Relaxed point defects in MgHfIr2 (Fm-3m)

Each is one defect in a periodic cell, named by the atoms that it adds and removes. Nearby atoms may have rearranged, and its site needn't be the most stable one. Unless it was free, the lattice is the bulk crystal's, which may come from another functional.

One Mg vacancy (Hf16Ir32Mg15), relaxed in r2SCAN:
63
Lattice="-6.3471 6.3471 -6.3471 6.3471 6.3471 -6.3471 6.3471 -6.3471 -6.3471" pbc="T T T"
Ir 4.764 4.764 -14.283
Mg 3.171 3.171 -12.694
Hf 6.347 3.174 -12.694
Hf 3.174 6.347 -12.694
Ir 1.579 1.579 -11.115
Ir 4.758 1.584 -11.111
Ir 7.936 1.584 -11.111
Ir 1.584 4.758 -11.111
Ir 4.764 4.764 -11.105
Ir 1.584 7.936 -11.111
Hf 0 0 -9.571
Mg 3.171 0 -9.523
Hf 6.347 0 -9.521
Mg 9.523 0 -9.523
Mg 0 3.171 -9.523
Hf 3.174 3.174 -9.521
Mg 6.347 3.176 -9.518
Hf 0 6.347 -9.521
Mg 3.176 6.347 -9.518
Mg 0 9.523 -9.523
Ir 1.584 -1.584 -7.936
Ir 4.764 -1.589 -7.931
Ir 7.931 -1.589 -7.931
Ir -1.584 1.584 -7.936
Ir 1.584 1.584 -7.936
Ir 4.764 1.589 -7.931
Ir 7.931 1.589 -7.931
Ir -1.589 4.764 -7.931
Ir 1.589 4.764 -7.931
Ir 4.768 4.768 -7.926
Ir -1.589 7.931 -7.931
Ir 1.589 7.931 -7.931
Mg 3.176 -3.176 -6.347
Hf 6.347 -3.224 -6.347
Mg 0 0 -6.347
Hf 3.174 0 -6.347
Mg 6.347 0 -6.347
Mg -3.176 3.176 -6.347
Hf 0 3.174 -6.347
Mg 3.176 3.176 -6.347
Hf 6.347 3.224 -6.347
Hf -3.224 6.347 -6.347
Mg 0 6.347 -6.347
Hf 3.224 6.347 -6.347
Ir 4.768 -4.768 -4.768
Ir 1.584 -1.584 -4.758
Ir 4.764 -1.589 -4.764
Ir -1.584 1.584 -4.758
Ir 1.584 1.584 -4.758
Ir 4.764 1.589 -4.764
Ir -4.768 4.768 -4.768
Ir -1.589 4.764 -4.764
Ir 1.589 4.764 -4.764
Ir 4.768 4.768 -4.768
Hf 3.174 -3.174 -3.174
Mg 3.171 0 -3.171
Hf -3.174 3.174 -3.174
Mg 0 3.171 -3.171
Hf 3.174 3.174 -3.174
Hf 0 0 -3.123
Ir 1.579 -1.579 -1.579
Ir -1.579 1.579 -1.579
Ir 1.579 1.579 -1.579
